Relaxed structures from a DFT study of CH3C(CH2)CH2 adsorbed on N/Ti-terminated TiN(100)

They can include metastable forms and reference structures, such as a clean host or a free molecule. Learned potentials proposed many of the starting structures, and made any amorphous part.

A slab (C4H7N48Ti48), relaxed in rev-vdW-DF2 with the first 48 atoms held:
107
Lattice="10.7848 0 0 -4.148 9.9552 0 0 0 22.5" pbc="T T F"
N 0.01 0 6
Ti 2.084 0.415 6
N 4.158 0.83 6
Ti 6.232 1.244 6
N 8.306 1.659 6
Ti -0.405 2.074 6
N 1.669 2.489 6
Ti 3.743 2.904 6
N 5.817 3.318 6
Ti 7.891 3.733 6
N -0.82 4.148 6
Ti 1.254 4.563 6
N 3.328 4.978 6
Ti 5.402 5.392 6
N 7.476 5.807 6
Ti -1.234 6.222 6
N 0.84 6.637 6
Ti 2.914 7.052 6
N 4.988 7.466 6
Ti 7.062 7.881 6
N -1.649 8.296 6
Ti 0.425 8.711 6
N 2.499 9.126 6
Ti 4.573 9.54 6
Ti 0.01 0 8.115
N 2.084 0.415 8.115
Ti 4.158 0.83 8.115
N 6.232 1.244 8.115
Ti 8.306 1.659 8.115
N -0.405 2.074 8.115
Ti 1.669 2.489 8.115
N 3.743 2.904 8.115
Ti 5.817 3.318 8.115
N 7.891 3.733 8.115
Ti -0.82 4.148 8.115
N 1.254 4.563 8.115
Ti 3.328 4.978 8.115
N 5.402 5.392 8.115
Ti 7.476 5.807 8.115
N -1.234 6.222 8.115
Ti 0.84 6.637 8.115
N 2.914 7.052 8.115
Ti 4.988 7.466 8.115
N 7.062 7.881 8.115
Ti -1.649 8.296 8.115
N 0.425 8.711 8.115
Ti 2.499 9.126 8.115
N 4.573 9.54 8.115
Ti 2.095 0.421 10.22
N 4.162 0.827 10.244
Ti 6.23 1.212 10.228
N 8.305 1.656 10.244
Ti -0.4 2.081 10.223
N 1.67 2.487 10.241
Ti 3.74 2.891 10.221
N 5.817 3.318 10.245
Ti 7.893 3.746 10.22
N -0.821 4.149 10.241
Ti 1.249 4.555 10.221
N 3.329 4.981 10.243
Ti 5.402 5.424 10.229
N 7.472 5.81 10.244
Ti -1.245 6.215 10.221
N 0.842 6.639 10.243
Ti 2.936 7.085 10.231
Ti 7.032 7.867 10.228
N -1.65 8.296 10.245
Ti 0.453 8.723 10.229
Ti 4.552 9.508 10.229
N -4.141 9.953 10.244
N 4.986 7.468 10.254
N 2.501 9.125 10.254
Ti 0.013 0.002 12.23
Ti 4.16 0.828 12.241
Ti 8.306 1.663 12.229
Ti 1.67 2.487 12.237
Ti 5.817 3.318 12.23
Ti -0.822 4.148 12.237
Ti 3.326 4.972 12.229
Ti 7.473 5.809 12.241
Ti 0.835 6.633 12.23
Ti -1.65 8.296 12.23
N 2.898 7.031 12.327
N 4.585 9.559 12.34
N 2.084 0.413 12.385
N 6.232 1.257 12.374
N -0.406 2.073 12.388
N 3.743 2.903 12.385
N 7.889 3.732 12.385
N 1.254 4.562 12.385
N 5.399 5.382 12.383
N -1.236 6.222 12.386
Ti 4.982 7.467 12.381
N 7.072 7.886 12.376
N 0.416 8.704 12.383
Ti 2.501 9.124 12.378
C 4.85 7.71 14.766
C 2.781 9.129 14.763
H 7.501 0.101 14.864
C 3.465 7.91 14.94
H 5.509 8.576 14.876
H 3.077 5.763 14.967
H 1.598 6.784 14.964
H 5.27 6.767 15.13
H 1.75 9.185 15.126
C 2.638 6.709 15.324
H 2.593 6.65 16.425

A slab (C4H7N48Ti48), relaxed in rev-vdW-DF2 with the first 48 atoms held:
107
Lattice="10.7848 0 0 -4.148 9.9552 0 0 0 22.5" pbc="T T F"
N 0.01 0 6
Ti 2.084 0.415 6
N 4.158 0.83 6
Ti 6.232 1.244 6
N 8.306 1.659 6
Ti -0.405 2.074 6
N 1.669 2.489 6
Ti 3.743 2.904 6
N 5.817 3.318 6
Ti 7.891 3.733 6
N -0.82 4.148 6
Ti 1.254 4.563 6
N 3.328 4.978 6
Ti 5.402 5.392 6
N 7.476 5.807 6
Ti -1.234 6.222 6
N 0.84 6.637 6
Ti 2.914 7.052 6
N 4.988 7.466 6
Ti 7.062 7.881 6
N -1.649 8.296 6
Ti 0.425 8.711 6
N 2.499 9.126 6
Ti 4.573 9.54 6
Ti 0.01 0 8.115
N 2.084 0.415 8.115
Ti 4.158 0.83 8.115
N 6.232 1.244 8.115
Ti 8.306 1.659 8.115
N -0.405 2.074 8.115
Ti 1.669 2.489 8.115
N 3.743 2.904 8.115
Ti 5.817 3.318 8.115
N 7.891 3.733 8.115
Ti -0.82 4.148 8.115
N 1.254 4.563 8.115
Ti 3.328 4.978 8.115
N 5.402 5.392 8.115
Ti 7.476 5.807 8.115
N -1.234 6.222 8.115
Ti 0.84 6.637 8.115
N 2.914 7.052 8.115
Ti 4.988 7.466 8.115
N 7.062 7.881 8.115
Ti -1.649 8.296 8.115
N 0.425 8.711 8.115
Ti 2.499 9.126 8.115
N 4.573 9.54 8.115
N 0.01 0.002 10.234
Ti 2.088 0.391 10.232
N 4.157 0.827 10.249
Ti 6.232 1.236 10.223
N 8.306 1.654 10.24
Ti -0.405 2.071 10.218
N 1.67 2.487 10.242
Ti 3.745 2.905 10.223
N 5.816 3.319 10.243
Ti 7.89 3.729 10.216
N -0.82 4.153 10.241
Ti 1.256 4.573 10.223
N 3.329 4.981 10.248
Ti 5.395 5.411 10.229
N 7.477 5.804 10.234
Ti -1.236 6.247 10.228
N 0.841 6.642 10.25
Ti 2.924 7.056 10.233
Ti 7.066 7.885 10.203
Ti 0.408 8.704 10.233
Ti 4.578 9.524 10.232
N 4.992 7.467 10.265
N -1.653 8.296 10.267
N 2.497 9.121 10.251
Ti 0.006 0.022 12.233
Ti 4.157 0.821 12.245
Ti 8.306 1.661 12.231
Ti 1.671 2.495 12.23
Ti 5.817 3.316 12.233
Ti -0.822 4.146 12.23
Ti 3.331 4.988 12.243
Ti 7.479 5.792 12.222
Ti 0.828 6.642 12.245
N 7.062 7.874 12.233
Ti 2.509 9.12 12.245
N 2.079 0.427 12.382
N 6.23 1.242 12.387
N -0.405 2.083 12.375
N 3.743 2.905 12.388
N 7.891 3.729 12.381
N 1.255 4.566 12.386
N 5.409 5.38 12.373
N -1.236 6.208 12.372
N 2.916 7.054 12.398
Ti 5.037 7.479 12.356
Ti -1.703 8.293 12.386
N 0.422 8.711 12.399
N 4.574 9.55 12.385
H 0.666 0.562 14.702
C 5.901 7.487 14.835
C -2.437 8.052 14.771
H 6.093 6.41 14.883
H -2.148 7.002 14.898
C 6.979 8.372 14.967
H 9.744 0.105 15.058
H 4.923 7.801 15.216
H -1.708 8.762 15.182
C 6.651 9.821 15.262
H 0.204 0.082 16.326
